Relaxed structures from a DFT study of a Ge dangling bond (backed by three Ge) near the interface of GeO2 on Ge(001) (model 2)

They can include metastable forms and reference structures, such as a clean host or a free molecule. Learned potentials proposed many of the starting structures, and made any amorphous part.

A periodic cell (Ge248H7O128, charge -1), relaxed in HSE06:
383
Lattice="11.3532 11.3532 0 -11.3532 11.3532 0 -0.3471 0.6245 28.2975" pbc="T T T"
O -0.24 2.51 0.093
O -0.239 13.862 0.092
Ge -6.773 15.683 0.117
Ge 4.583 15.685 0.108
O -5.132 8.181 0.157
O 6.225 8.178 0.158
O 0.657 8.373 0.182
Ge -3.704 13.035 0.198
Ge 7.648 13.034 0.197
O 0.656 19.729 0.178
O 3.995 9.808 0.349
O -7.367 9.803 0.355
O -1.506 10.154 0.909
O 9.846 10.154 0.908
O -1.804 4.513 1.037
O -1.801 15.866 1.036
Ge 2.904 5.71 1.413
Ge -6.144 8.973 1.355
Ge 5.211 8.972 1.354
Ge 2.907 17.068 1.403
Ge -0.285 9.01 1.545
Ge -0.285 20.363 1.543
Ge -2.945 5.731 1.645
Ge -2.647 11.341 1.638
Ge 8.704 11.34 1.637
Ge -5.489 14.186 1.56
Ge 5.863 14.188 1.556
Ge -2.944 17.08 1.648
Ge 0.388 2.44 1.757
Ge -9.104 12.115 1.766
Ge 2.251 12.117 1.765
Ge 0.39 13.795 1.756
Ge 1.38 4.415 2.843
Ge -7.235 7.291 2.843
Ge 4.118 7.291 2.844
Ge -4.453 10.158 2.821
Ge 6.9 10.156 2.821
Ge 1.382 15.772 2.835
Ge -1.54 7.318 2.863
Ge -1.54 18.671 2.861
Ge -10.07 10.225 3.003
Ge 1.286 10.227 3.003
Ge -7.156 13.002 2.965
Ge 4.198 13.005 2.965
Ge -1.424 1.498 3.123
Ge -1.421 12.852 3.124
Ge -4.377 15.747 3.077
Ge 6.975 15.749 3.074
Ge -0.089 5.854 4.246
Ge -0.087 17.207 4.243
Ge -8.639 8.699 4.306
Ge -3.031 8.693 4.272
Ge 2.714 8.699 4.306
Ge 8.323 8.692 4.272
Ge -2.891 2.993 4.413
Ge 2.803 3.109 4.376
Ge -5.811 5.916 4.356
Ge 5.543 5.915 4.356
Ge -5.777 11.536 4.359
Ge 5.576 11.537 4.357
Ge -2.89 14.345 4.415
Ge 2.803 14.467 4.373
Ge -0.085 11.479 4.576
Ge 11.267 11.478 4.575
Ge 1.293 7.271 5.728
Ge 1.293 18.625 5.727
Ge 1.39 1.635 5.801
Ge -1.462 4.448 5.758
Ge 4.154 4.51 5.819
Ge -4.355 7.286 5.771
Ge 6.999 7.285 5.77
Ge -7.194 10.092 5.755
Ge -1.61 10.054 5.803
Ge 4.16 10.092 5.753
Ge 9.743 10.053 5.804
Ge -4.359 12.947 5.796
Ge 6.995 12.947 5.794
Ge 1.39 12.992 5.8
Ge -1.462 15.802 5.757
Ge 4.154 15.865 5.819
Ge -0.057 3.035 7.204
Ge -2.918 5.853 7.163
Ge 2.708 5.892 7.212
Ge -5.774 8.696 7.197
Ge -0.147 8.653 7.18
Ge 5.579 8.695 7.196
Ge -8.583 11.538 7.192
Ge -2.962 11.518 7.221
Ge 2.771 11.539 7.189
Ge 8.393 11.519 7.22
Ge -5.775 14.398 7.192
Ge -0.059 14.389 7.204
Ge 5.58 14.4 7.189
Ge -2.918 17.205 7.164
Ge 2.709 17.25 7.213
Ge -0.145 20.007 7.182
Ge -1.502 1.595 8.597
Ge 1.328 4.446 8.649
Ge -4.342 4.451 8.598
Ge -1.524 7.239 8.63
Ge -7.196 7.288 8.622
Ge 4.159 7.282 8.618
Ge -4.373 10.118 8.64
Ge 1.294 10.12 8.554
Ge 6.983 10.115 8.637
Ge -7.189 12.971 8.616
Ge -1.507 12.952 8.598
Ge 4.17 12.968 8.611
Ge -4.346 15.806 8.598
Ge 1.325 15.803 8.646
Ge -1.524 18.594 8.63
Ge 1.293 21.475 8.558
Ge -2.92 3.031 10
Ge -8.631 8.73 9.983
Ge -2.957 8.662 10.027
Ge 2.716 8.718 9.973
Ge -11.437 11.536 10.032
Ge -0.09 11.531 10.026
Ge -5.775 11.569 10.034
Ge 5.584 11.568 10.032
Ge -2.935 14.378 10.004
Ge -5.781 17.194 10.044
Ge 5.579 17.202 10.04
Ge -2.957 20.015 10.03
Ge -0.105 5.841 10.064
Ge -8.603 14.374 10.067
Ge 2.751 14.375 10.056
Ge -0.104 17.197 10.065
Ge 1.356 7.28 11.412
Ge -1.516 10.077 11.413
Ge 4.132 10.133 11.377
Ge -7.226 10.153 11.397
Ge -4.379 13.018 11.444
Ge 7.002 13.007 11.432
Ge 1.348 18.648 11.412
Ge -1.515 21.43 11.413
Ge -1.522 4.404 11.468
Ge -4.382 7.272 11.482
Ge -10.027 12.951 11.489
Ge 1.328 12.952 11.475
Ge -7.178 15.782 11.508
Ge -1.539 15.765 11.459
Ge 4.177 15.782 11.493
Ge -4.384 18.622 11.478
Ge -2.986 11.507 12.746
Ge -5.864 8.722 12.827
Ge -0.076 8.657 12.822
Ge 5.479 8.707 12.825
Ge 8.385 11.51 12.763
Ge -0.076 20.02 12.838
Ge -0.088 3.032 12.916
Ge -2.954 5.82 12.878
Ge 2.729 5.874 12.882
Ge 2.795 11.528 12.858
Ge -8.545 11.559 12.89
Ge -0.111 14.373 12.891
Ge 5.609 14.385 12.946
Ge -2.967 17.169 12.887
Ge 2.761 17.26 12.863
Ge -5.79 14.359 12.984
Ge -1.442 7.19 14.24
Ge 1.392 10.046 14.207
Ge -4.447 10.175 14.178
Ge 6.907 10.16 14.159
Ge -1.586 12.863 14.178
Ge 9.801 12.857 14.191
Ge -1.453 18.547 14.238
Ge 1.388 21.421 14.21
Ge 1.416 4.416 14.338
Ge 4.113 7.314 14.346
Ge 4.228 12.885 14.339
Ge 1.321 15.872 14.259
Ge -7.246 12.985 14.444
Ge -4.377 15.821 14.421
Ge 7 15.822 14.418
Ge 4.114 18.695 14.353
Ge -3.091 8.568 15.373
Ge -3.088 19.933 15.378
Ge -0.041 11.496 15.486
Ge -11.305 11.575 15.524
Ge 2.794 14.44 15.547
Ge -2.963 14.249 15.636
Ge 8.419 14.257 15.632
Ge -0.071 5.825 15.765
Ge -5.496 6.287 15.77
Ge 2.675 8.68 15.813
Ge 5.634 11.441 15.833
Ge -5.767 11.465 15.803
Ge -0.106 17.2 15.804
Ge -5.49 17.649 15.785
Ge 2.677 20.065 15.817
Ge -8.236 14.797 15.868
O -4.22 7.442 16.127
O -4.217 18.819 16.153
H 3.636 15.299 16.505
Ge 1.347 1.941 16.676
O 8.861 9.506 16.74
O -2.515 9.401 16.803
Ge 1.199 13.122 16.77
Ge -1.216 3.995 16.941
Ge -1.246 15.335 16.942
Ge -0.966 10.088 17.229
Ge -4.313 12.921 17.166
Ge 7.069 12.944 17.17
Ge -0.93 21.496 17.227
Ge 1.042 7.445 17.277
Ge -7.306 10.133 17.275
Ge 4.043 10.115 17.253
Ge 1.05 18.827 17.282
O 0.064 2.904 17.493
O 5.275 6.211 17.462
O 0.053 14.266 17.514
O 5.274 17.546 17.45
O 0.004 8.758 17.866
O -0.03 20.107 17.856
O -5.428 14.049 18.03
O 5.932 14.056 18.029
Ge -8.779 11.932 18.312
Ge 2.595 11.895 18.342
O -2.118 4.268 18.44
O -2.132 15.621 18.446
O -6.771 8.903 18.478
O 4.576 8.921 18.485
O -1.361 11.241 18.486
O 9.99 11.24 18.521
O 1.644 6.625 18.74
O 1.633 17.98 18.74
Ge -6.044 7.346 18.779
Ge 5.301 7.359 18.787
Ge -2.993 11.794 18.89
Ge 8.361 11.796 18.897
O -4.003 10.349 18.982
O 7.337 10.358 18.976
O 3.36 13.336 19.079
O -7.979 13.29 19.169
O -9.808 11.044 19.444
O 1.613 10.998 19.495
Ge -6.335 13.725 19.482
Ge 5.005 13.728 19.467
O -4.556 7.717 19.635
O 6.791 7.73 19.635
O 4.409 6.409 19.968
O 4.414 17.743 19.954
Ge -1.508 4.251 20.062
Ge -1.516 15.597 20.066
O -5.633 12.286 20.187
O 5.633 12.258 20.173
H -2.829 12.522 20.218
H 8.489 12.526 20.231
O -0.59 5.726 20.28
Ge 1.152 5.905 20.257
Ge -4.06 9.248 20.307
Ge 7.288 9.259 20.304
O -0.601 17.074 20.28
Ge 1.14 17.259 20.256
O -0.535 2.859 20.472
O 1.842 4.297 20.524
O -0.536 14.205 20.465
O 1.833 15.651 20.523
O -6.187 14.998 20.644
O 5.151 14.985 20.644
O -2.929 4.031 21.031
O -2.503 9.051 21.039
O -2.928 15.37 21.044
O -2.509 20.409 21.034
Ge -10.283 11.268 21.096
Ge 1.09 11.258 21.13
Ge -6.33 16.644 21.153
Ge 5.019 16.635 21.151
Ge 0.937 3.053 21.387
O -0.607 11.038 21.384
Ge 0.932 14.405 21.385
O -0.622 22.403 21.391
O 1.575 6.891 21.635
O -5.005 9.979 21.607
O 6.344 9.992 21.604
O -9.696 12.845 21.579
O 1.674 12.851 21.563
O 1.561 18.239 21.638
Ge -5.637 11.589 21.774
Ge 5.706 11.597 21.775
O -4.854 5.822 21.882
O -4.844 17.187 21.872
O -9.554 9.963 21.972
O 1.809 9.968 22.03
O -7.384 8.287 22.317
O 3.981 8.292 22.343
Ge -1.607 9.924 22.262
Ge -1.612 21.277 22.259
Ge -3.486 4.903 22.418
O 3.861 5.38 22.448
Ge -3.49 16.256 22.421
O 3.849 16.727 22.438
O -7.19 11.308 22.496
O 4.183 11.311 22.557
Ge 2.978 18.212 22.649
Ge 2.984 6.862 22.656
O 6.487 12.803 22.731
Ge -8.042 9.836 22.783
Ge 3.328 9.837 22.828
O -4.878 12.766 22.781
O -2.151 5.9 22.909
O -2.15 17.242 22.919
O 0.539 3.614 22.988
O 0.522 14.95 22.987
O -0.962 8.586 23.164
O -0.966 19.933 23.152
O 8.793 10.937 23.324
O -2.546 10.952 23.321
Ge -2.008 7.359 23.832
O -3.93 15.241 23.755
O 7.449 15.237 23.757
Ge -2.009 18.709 23.831
O -3.65 7.958 24.004
O -3.652 19.304 24.005
Ge -4.635 13.726 24.198
Ge 6.72 13.727 24.179
O -10.729 11.029 24.26
O 0.634 11.053 24.263
O 2.649 6.96 24.371
H -9.978 10.435 24.422
H 1.371 10.442 24.427
O 2.655 18.314 24.365
O -8.358 9.748 24.522
Ge 0.932 3.28 24.645
O 3.003 9.743 24.562
Ge 0.926 14.634 24.646
O -8.77 14.081 24.767
O 2.577 14.083 24.762
Ge -2.878 11.237 25.007
Ge 8.467 11.226 25.009
O 5.342 14.152 25.145
O -3.485 12.867 25.183
O 7.846 12.851 25.174
O -6.002 14.151 25.178
O -1.142 7.056 25.294
O -1.143 18.417 25.295
Ge 3.362 19.581 25.345
O -0.093 2.114 25.438
O 0.696 4.809 25.409
O 5.112 8.146 25.382
O -6.244 8.168 25.375
Ge 3.364 8.212 25.364
Ge -4.533 8.509 25.409
Ge 6.822 8.495 25.414
O 0.693 16.171 25.395
O -0.095 13.475 25.455
O -4.192 10.218 25.567
O 7.159 10.204 25.577
Ge -11.233 11.759 25.747
Ge 0.123 11.766 25.756
Ge -7.534 14.104 25.985
Ge 3.821 14.105 25.972
O -1.494 11.145 26.073
O 9.854 11.149 26.073
Ge -0.581 5.686 26.181
Ge -0.579 17.045 26.178
O -1.971 4.692 26.552
O -1.967 16.048 26.552
O -3.832 7.583 26.707
O -3.829 18.922 26.712
O 2.522 8.16 26.874
O 2.513 19.538 26.852
O -10.084 11.363 27.008
O 1.271 11.364 27.014
O -7.529 12.663 26.982
O 3.826 12.667 26.974
O -7.827 15.489 27.011
O 3.535 15.492 26.997
H -4.711 13.173 27.22
H 6.644 13.177 27.214
O 0.165 6.37 27.59
O 0.176 17.726 27.584
O -6.001 17.461 27.687
O 5.357 17.463 27.68
Ge -8.677 11.789 27.995
Ge 2.683 11.793 27.993
Ge 1.32 18.974 28.042
Ge -2.175 3.871 28.088
Ge 1.314 7.611 28.054
Ge -2.173 15.225 28.086
Ge -4.733 7.238 28.163
Ge -4.734 18.586 28.167
